Relaxed structures from a DFT study of Ca on W's site at the top of the slip by 1/2[1-11] on (110) in W (Im-3m)

They can include metastable forms and reference structures, such as a clean host or a free molecule. Learned potentials proposed many of the starting structures, and made any amorphous part.

A guest at one site (CaW119), relaxed in r2SCAN with the slip held:
120
Lattice="7.3183 -5.1748 0 1.8296 10.3497 0 0.4574 -1.2937 22.5901" pbc="T T T"
W 5.49 -3.882 1.025
W 1.829 -1.293 1.024
W 4.574 -1.294 1.022
W 7.318 -1.294 1.024
W 0.915 1.294 1.025
W 3.659 1.294 1.024
W 6.404 1.294 1.027
W 2.743 3.881 1.022
W 5.488 3.882 1.023
W 8.233 3.881 1.022
W 1.83 6.468 1.023
W 4.574 6.469 1.027
W 7.321 -5.174 3.266
W 3.66 -2.587 3.261
W 6.402 -2.587 3.262
W 2.746 -0.001 3.262
W 5.489 0.001 3.26
W 8.236 -0.002 3.264
W 1.827 2.586 3.265
W 4.57 2.589 3.264
W 7.317 2.589 3.26
W 3.66 5.174 3.261
W 6.407 5.173 3.265
W 2.742 7.764 3.263
W 5.487 -3.878 5.496
W 1.838 -1.296 5.495
W 4.574 -1.294 5.501
W 7.311 -1.292 5.495
W 0.915 1.294 5.495
W 3.66 1.291 5.496
W 6.402 1.297 5.491
W 2.739 3.877 5.506
W 5.489 3.881 5.503
W 8.239 3.885 5.505
W 1.829 6.468 5.494
W 4.575 6.466 5.491
W 7.311 -5.199 7.711
W 3.672 -2.594 7.715
W 6.41 -2.594 7.747
W 2.738 0.007 7.746
W 5.477 0.007 7.714
W 8.224 0.013 7.723
W 1.837 2.612 7.711
W 4.574 2.588 7.73
W 7.316 2.579 7.725
W 3.662 5.184 7.724
W 6.404 5.173 7.728
W 2.754 7.749 7.723
W 5.398 -3.895 10.042
W 1.859 -1.444 9.96
W 4.573 -1.292 9.955
W 7.287 -1.145 9.959
W 3.75 1.305 10.044
W 6.4 1.321 9.98
W 8.229 3.848 9.964
W 2.747 3.918 9.965
W 5.488 3.88 9.963
W 4.578 6.439 9.98
W 1.831 6.467 10.001
Ca 0.917 1.296 10.1
W 3.194 -1.259 12.399
W 5.955 -1.326 12.401
W 7.772 1.277 12.431
W 1.392 3.87 12.414
W 4.126 3.878 12.405
W 6.852 3.882 12.405
W 3.206 6.486 12.427
W 2.266 9.065 12.414
W 6.808 -3.883 12.518
W 2.338 1.295 12.519
W 5.066 1.297 12.463
W 5.914 6.467 12.462
W 5.019 -2.573 14.676
W 7.77 -2.58 14.688
W 1.377 -0.007 14.689
W 4.127 -0.013 14.676
W 6.872 -0.01 14.672
W 3.202 2.595 14.676
W 5.949 2.591 14.673
W 8.687 2.589 14.665
W 2.291 5.172 14.665
W 5.028 5.172 14.672
W 7.777 5.168 14.675
W 4.106 7.772 14.672
W 6.858 -3.878 16.905
W 3.203 -1.294 16.908
W 5.946 -1.293 16.908
W 2.289 1.292 16.905
W 5.033 1.294 16.901
W 7.777 1.292 16.901
W 1.377 3.881 16.907
W 4.117 3.882 16.906
W 6.861 3.88 16.906
W 3.2 6.47 16.9
W 5.945 6.468 16.901
W 2.283 9.056 16.907
W 5.031 -2.587 19.142
W 7.776 -2.588 19.14
W 1.371 0 19.14
W 4.115 0.001 19.141
W 6.861 0.001 19.138
W 3.204 2.588 19.142
W 5.948 2.586 19.14
W 8.692 2.586 19.141
W 2.286 5.176 19.14
W 5.031 5.176 19.139
W 7.774 5.175 19.141
W 4.116 7.761 19.139
W 6.862 -3.882 21.379
W 3.201 -1.293 21.378
W 5.946 -1.294 21.378
W 2.287 1.294 21.38
W 5.033 1.293 21.38
W 7.776 1.293 21.379
W 1.371 3.882 21.379
W 4.117 3.881 21.378
W 6.859 3.881 21.378
W 3.204 6.468 21.38
W 5.946 6.469 21.38
W 2.287 9.056 21.378

A guest at one site (CaW119), relaxed in r2SCAN with the slip held:
120
Lattice="7.3183 -5.1748 0 1.8296 10.3497 0 0.4574 -1.2937 22.5901" pbc="T T T"
W 5.488 -3.88 1.02
W 1.831 -1.295 1.019
W 4.574 -1.293 1.017
W 7.322 -1.296 1.023
W 0.914 1.293 1.022
W 3.656 1.297 1.024
W 6.403 1.293 1.019
W 2.745 3.882 1.019
W 5.492 3.878 1.023
W 8.234 3.882 1.021
W 1.826 6.471 1.023
W 4.574 6.468 1.017
W 7.318 -5.175 3.254
W 3.659 -2.587 3.261
W 6.398 -2.582 3.25
W 2.75 -0.004 3.252
W 5.491 0.002 3.257
W 8.233 0 3.265
W 1.828 2.585 3.271
W 4.574 2.587 3.265
W 7.319 2.591 3.27
W 3.658 5.173 3.257
W 6.398 5.179 3.252
W 2.75 7.756 3.25
W 5.487 -3.88 5.501
W 1.832 -1.295 5.502
W 4.572 -1.296 5.483
W 7.314 -1.286 5.499
W 0.938 1.325 5.452
W 3.669 1.291 5.499
W 6.396 1.281 5.5
W 8.211 3.85 5.452
W 2.752 3.893 5.5
W 5.478 3.883 5.499
W 1.833 6.461 5.499
W 4.575 6.471 5.484
W 3.659 -2.588 7.744
W 6.377 -2.526 7.745
W 2.809 -0.003 7.744
W 5.485 -0.009 7.739
W 8.234 0 7.74
W 1.837 2.599 7.734
W 4.574 2.588 7.737
W 7.31 2.577 7.733
W 3.663 5.183 7.739
W 6.339 5.179 7.744
W 2.772 7.701 7.746
Ca 7.318 -5.176 7.762
W 5.486 -3.868 9.995
W 1.832 -1.308 9.999
W 4.573 -1.295 10.016
W 7.324 -1.288 9.988
W 3.676 1.29 9.983
W 6.393 1.29 9.981
W 2.756 3.884 9.984
W 5.472 3.883 9.985
W 1.822 6.463 9.986
W 4.575 6.469 10.017
W 0.938 1.328 10.076
W 8.209 3.851 10.076
W 3.198 -1.295 12.438
W 5.945 -1.292 12.434
W 2.287 1.298 12.439
W 5.031 1.29 12.42
W 7.78 1.294 12.415
W 1.367 3.88 12.417
W 4.118 3.887 12.422
W 6.861 3.874 12.443
W 3.203 6.468 12.432
W 5.951 6.469 12.437
W 6.85 -3.892 12.458
W 2.296 9.066 12.459
W 5.03 -2.587 14.675
W 7.777 -2.587 14.674
W 1.375 -0.001 14.679
W 4.118 0 14.669
W 6.863 0 14.666
W 3.202 2.588 14.666
W 5.946 2.586 14.667
W 8.691 2.587 14.674
W 2.284 5.175 14.666
W 5.028 5.176 14.669
W 7.774 5.177 14.68
W 4.117 7.762 14.674
W 6.861 -3.881 16.903
W 3.202 -1.294 16.903
W 5.947 -1.292 16.901
W 2.289 1.295 16.903
W 5.032 1.294 16.899
W 7.774 1.293 16.901
W 1.373 3.881 16.9
W 4.117 3.88 16.9
W 6.858 3.88 16.902
W 3.201 6.467 16.901
W 5.945 6.469 16.904
W 2.287 9.056 16.904
W 5.031 -2.587 19.137
W 7.775 -2.586 19.138
W 1.372 0 19.137
W 4.118 0 19.137
W 6.862 0 19.135
W 3.202 2.587 19.135
W 5.945 2.588 19.138
W 8.689 2.587 19.137
W 2.288 5.174 19.137
W 5.031 5.174 19.137
W 7.776 5.175 19.137
W 4.116 7.763 19.137
W 6.861 -3.881 21.376
W 3.201 -1.293 21.375
W 5.946 -1.294 21.379
W 2.288 1.294 21.375
W 5.031 1.293 21.374
W 7.776 1.293 21.375
W 1.372 3.881 21.374
W 4.116 3.881 21.379
W 6.861 3.88 21.375
W 3.201 6.469 21.375
W 5.946 6.468 21.374
W 2.288 9.057 21.376

A guest at one site (CaW119), relaxed in r2SCAN with the slip held:
120
Lattice="7.3183 -5.1748 0 1.8296 10.3497 0 0.4574 -1.2937 22.5901" pbc="T T T"
W 5.482 -3.878 1.01
W 1.836 -1.298 1.01
W 4.574 -1.293 1.017
W 7.312 -1.289 1.01
W 0.915 1.294 1.011
W 3.665 1.29 1.01
W 6.406 1.296 1.016
W 2.743 3.878 1.03
W 5.489 3.881 1.024
W 8.235 3.885 1.03
W 1.829 6.468 1.025
W 4.572 6.466 1.017
W 7.295 -5.207 3.212
W 3.66 -2.585 3.247
W 5.488 -0.003 3.246
W 1.852 2.619 3.212
W 6.402 -2.586 3.259
W 2.746 -0.001 3.26
W 8.23 0.008 3.265
W 4.584 2.587 3.264
W 7.309 2.575 3.266
W 3.669 5.187 3.267
W 6.394 5.176 3.264
W 2.748 7.754 3.264
W 5.422 -3.876 5.511
W 1.855 -1.353 5.512
W 4.575 -1.294 5.509
W 7.292 -1.235 5.513
Ca 0.915 1.295 5.515
W 3.725 1.288 5.51
W 6.398 1.285 5.508
W 2.753 3.892 5.507
W 5.489 3.881 5.51
W 8.225 3.871 5.507
W 1.829 6.468 5.509
W 4.579 6.477 5.508
W 8.229 0.007 7.749
W 4.586 2.584 7.748
W 7.31 2.575 7.747
W 3.667 5.187 7.747
W 6.391 5.178 7.748
W 2.749 7.755 7.749
W 7.297 -5.202 7.811
W 3.659 -2.585 7.772
W 6.401 -2.586 7.758
W 2.746 -0.002 7.758
W 5.488 -0.002 7.772
W 1.851 2.615 7.81
W 5.48 -3.876 10.017
W 1.835 -1.295 10.009
W 4.574 -1.294 9.994
W 7.313 -1.292 10.009
W 0.914 1.293 10.013
W 3.668 1.29 10.017
W 6.409 1.294 9.999
W 2.742 3.879 9.969
W 5.488 3.881 9.977
W 8.235 3.883 9.968
W 1.83 6.469 9.986
W 4.569 6.467 10
W 6.861 -3.88 12.441
W 3.207 -1.29 12.436
W 5.942 -1.299 12.436
W 2.287 1.293 12.44
W 5.032 1.295 12.436
W 7.776 1.293 12.426
W 1.372 3.882 12.422
W 4.114 3.875 12.411
W 6.863 3.887 12.412
W 3.202 6.47 12.426
W 5.944 6.467 12.438
W 2.288 9.056 12.423
W 5.031 -2.587 14.672
W 7.776 -2.588 14.669
W 1.372 0 14.669
W 4.117 -0.001 14.671
W 6.863 -0.001 14.667
W 3.202 2.59 14.667
W 5.946 2.588 14.661
W 8.689 2.589 14.664
W 2.288 5.173 14.663
W 5.032 5.174 14.662
W 7.776 5.173 14.666
W 4.114 7.764 14.667
W 6.861 -3.882 16.898
W 3.201 -1.294 16.899
W 5.947 -1.293 16.898
W 2.287 1.295 16.898
W 5.033 1.294 16.897
W 7.776 1.294 16.894
W 1.372 3.882 16.898
W 4.117 3.88 16.895
W 6.859 3.882 16.896
W 3.202 6.467 16.896
W 5.945 6.468 16.896
W 2.286 9.055 16.897
W 5.031 -2.588 19.132
W 7.776 -2.587 19.133
W 1.372 0 19.134
W 4.116 0.001 19.133
W 6.862 0.001 19.136
W 3.203 2.588 19.132
W 5.946 2.587 19.131
W 8.69 2.588 19.132
W 2.288 5.175 19.131
W 5.031 5.175 19.136
W 7.776 5.174 19.132
W 4.115 7.762 19.133
W 6.86 -3.88 21.372
W 3.203 -1.295 21.371
W 5.946 -1.294 21.369
W 2.287 1.294 21.374
W 5.028 1.297 21.375
W 7.775 1.292 21.371
W 1.376 3.879 21.375
W 4.117 3.882 21.372
W 6.864 3.878 21.375
W 3.198 6.47 21.376
W 5.946 6.469 21.369
W 2.287 9.056 21.374

A guest at one site (CaW119), relaxed in r2SCAN with the slip held:
120
Lattice="7.3183 -5.1748 0 1.8296 10.3497 0 0.4574 -1.2937 22.5901" pbc="T T T"
W 5.486 -3.879 1.017
W 1.832 -1.296 1.018
W 4.573 -1.296 1.003
W 7.315 -1.285 1.022
W 0.937 1.326 0.97
W 3.668 1.293 1.021
W 6.394 1.282 1.023
W 2.754 3.893 1.023
W 5.48 3.882 1.021
W 8.211 3.85 0.97
W 1.832 6.46 1.022
W 4.575 6.471 1.003
Ca 7.318 -5.176 3.271
W 3.659 -2.587 3.271
W 6.377 -2.527 3.272
W 2.811 -0.005 3.27
W 5.483 -0.007 3.271
W 8.233 0 3.271
W 1.838 2.598 3.272
W 4.574 2.588 3.272
W 7.309 2.577 3.271
W 3.665 5.182 3.271
W 6.337 5.181 3.27
W 2.771 7.702 3.272
W 5.486 -3.88 5.521
W 1.832 -1.295 5.521
W 4.574 -1.296 5.536
W 7.315 -1.286 5.517
W 3.669 1.293 5.517
W 6.394 1.282 5.515
W 2.754 3.893 5.515
W 5.479 3.882 5.517
W 1.833 6.461 5.516
W 4.574 6.471 5.536
W 0.939 1.326 5.569
W 8.209 3.849 5.569
W 8.233 0 7.749
W 1.829 2.585 7.743
W 4.574 2.588 7.748
W 7.319 2.589 7.743
W 7.319 -5.175 7.761
W 3.659 -2.587 7.756
W 6.399 -2.581 7.766
W 2.751 -0.006 7.765
W 5.49 0.002 7.755
W 3.658 5.173 7.756
W 6.396 5.181 7.765
W 2.749 7.757 7.766
W 5.487 -3.881 9.994
W 1.83 -1.294 9.993
W 4.576 -1.294 10.001
W 7.323 -1.296 9.987
W 0.915 1.295 9.991
W 3.657 1.3 9.989
W 6.402 1.293 9.995
W 2.746 3.883 9.995
W 5.491 3.874 9.988
W 8.233 3.88 9.99
W 1.826 6.471 9.99
W 4.572 6.469 10.001
W 6.862 -3.88 12.425
W 3.2 -1.296 12.428
W 5.947 -1.292 12.423
W 2.288 1.291 12.426
W 5.031 1.291 12.424
W 7.775 1.294 12.427
W 1.373 3.879 12.424
W 4.116 3.884 12.423
W 6.86 3.883 12.424
W 3.201 6.468 12.425
W 5.948 6.47 12.429
W 2.287 9.056 12.424
W 5.032 -2.587 14.664
W 7.775 -2.586 14.663
W 1.371 0 14.663
W 4.118 0 14.663
W 6.861 0 14.66
W 3.202 2.587 14.661
W 5.945 2.588 14.663
W 8.689 2.587 14.662
W 2.288 5.174 14.663
W 5.031 5.175 14.662
W 7.776 5.175 14.662
W 4.116 7.762 14.664
W 6.861 -3.881 16.894
W 3.201 -1.293 16.894
W 5.946 -1.294 16.897
W 2.288 1.294 16.892
W 5.032 1.293 16.892
W 7.776 1.294 16.893
W 1.372 3.88 16.892
W 4.116 3.882 16.896
W 6.861 3.88 16.893
W 3.201 6.469 16.893
W 5.947 6.468 16.893
W 2.287 9.056 16.894
W 5.032 -2.587 19.126
W 7.779 -2.589 19.132
W 1.371 -0.001 19.131
W 4.114 0.003 19.132
W 6.861 -0.001 19.129
W 3.202 2.588 19.129
W 5.949 2.585 19.132
W 8.691 2.588 19.131
W 2.284 5.177 19.132
W 5.031 5.174 19.126
W 7.774 5.176 19.128
W 4.118 7.761 19.128
W 6.855 -3.876 21.361
W 3.208 -1.297 21.361
W 5.948 -1.292 21.368
W 2.285 1.292 21.38
W 5.031 1.294 21.376
W 7.777 1.296 21.38
W 1.372 3.881 21.376
W 4.115 3.879 21.368
W 6.855 3.885 21.361
W 3.207 6.463 21.361
W 5.946 6.469 21.368
W 2.287 9.056 21.362

A guest at one site (CaW119), relaxed in r2SCAN with the slip held:
120
Lattice="7.3183 -5.1748 0 1.8296 10.3497 0 0.4574 -1.2937 22.5901" pbc="T T T"
W 5.421 -3.876 1.028
W 1.855 -1.354 1.028
W 4.574 -1.294 1.027
W 7.291 -1.234 1.028
Ca 0.915 1.295 1.03
W 3.726 1.288 1.027
W 6.399 1.286 1.028
W 2.753 3.892 1.028
W 5.488 3.881 1.028
W 8.225 3.871 1.027
W 1.829 6.468 1.028
W 4.58 6.476 1.028
W 7.294 -5.207 3.329
W 3.659 -2.585 3.296
W 6.4 -2.585 3.283
W 2.747 -0.002 3.283
W 5.488 -0.002 3.296
W 8.23 0.008 3.278
W 1.854 2.619 3.328
W 4.584 2.587 3.277
W 7.309 2.575 3.276
W 3.668 5.187 3.276
W 6.394 5.175 3.278
W 2.748 7.754 3.277
W 5.482 -3.877 5.529
W 1.835 -1.298 5.53
W 4.574 -1.294 5.522
W 7.313 -1.289 5.529
W 0.914 1.294 5.527
W 3.666 1.29 5.528
W 6.405 1.296 5.522
W 2.743 3.878 5.509
W 5.489 3.881 5.513
W 8.235 3.883 5.509
W 1.83 6.468 5.514
W 4.573 6.466 5.522
W 8.237 -0.002 7.748
W 4.571 2.59 7.748
W 6.406 5.171 7.749
W 2.74 7.763 7.748
W 7.319 -5.174 7.751
W 3.658 -2.587 7.757
W 6.401 -2.587 7.754
W 2.746 -0.001 7.754
W 5.49 0 7.756
W 1.83 2.587 7.752
W 7.318 2.587 7.752
W 3.659 5.176 7.753
W 5.489 -3.882 9.99
W 1.828 -1.294 9.99
W 4.574 -1.294 9.991
W 7.32 -1.292 9.99
W 0.914 1.293 9.989
W 3.66 1.295 9.99
W 6.404 1.296 9.983
W 2.746 3.879 9.992
W 5.49 3.882 9.992
W 8.232 3.88 9.992
W 1.829 6.469 9.991
W 4.574 6.467 9.984
W 6.862 -3.88 12.422
W 3.202 -1.295 12.421
W 5.946 -1.293 12.422
W 2.287 1.294 12.422
W 5.033 1.294 12.421
W 7.777 1.291 12.42
W 1.372 3.882 12.424
W 4.116 3.882 12.423
W 6.86 3.881 12.426
W 3.201 6.469 12.423
W 5.945 6.467 12.42
W 2.286 9.057 12.423
W 5.031 -2.587 14.659
W 7.777 -2.588 14.66
W 1.372 0 14.66
W 4.116 0.001 14.659
W 6.861 0.001 14.663
W 3.201 2.588 14.659
W 5.947 2.587 14.657
W 8.69 2.587 14.659
W 2.287 5.175 14.658
W 5.031 5.174 14.664
W 7.776 5.174 14.659
W 4.116 7.762 14.658
W 6.86 -3.881 16.889
W 3.203 -1.294 16.889
W 5.946 -1.293 16.886
W 2.287 1.293 16.892
W 5.028 1.297 16.893
W 7.775 1.293 16.889
W 1.375 3.879 16.893
W 4.118 3.882 16.889
W 6.864 3.878 16.894
W 3.198 6.47 16.893
W 5.946 6.469 16.886
W 2.287 9.057 16.891
W 5.031 -2.587 19.125
W 7.77 -2.583 19.118
W 1.372 0 19.12
W 4.123 -0.004 19.118
W 6.863 0.003 19.125
W 3.199 2.585 19.138
W 5.946 2.587 19.133
W 8.693 2.591 19.138
W 2.287 5.175 19.133
W 5.029 5.172 19.126
W 7.769 5.179 19.118
W 4.122 7.757 19.118
W 2.311 1.326 21.321
W 2.263 9.023 21.32
W 6.86 -3.88 21.368
W 3.203 -1.295 21.369
W 5.945 -1.296 21.354
W 5.041 1.293 21.372
W 7.766 1.281 21.374
W 1.369 3.89 21.373
W 4.126 3.894 21.374
W 6.851 3.882 21.372
W 3.205 6.46 21.373
W 5.947 6.471 21.354
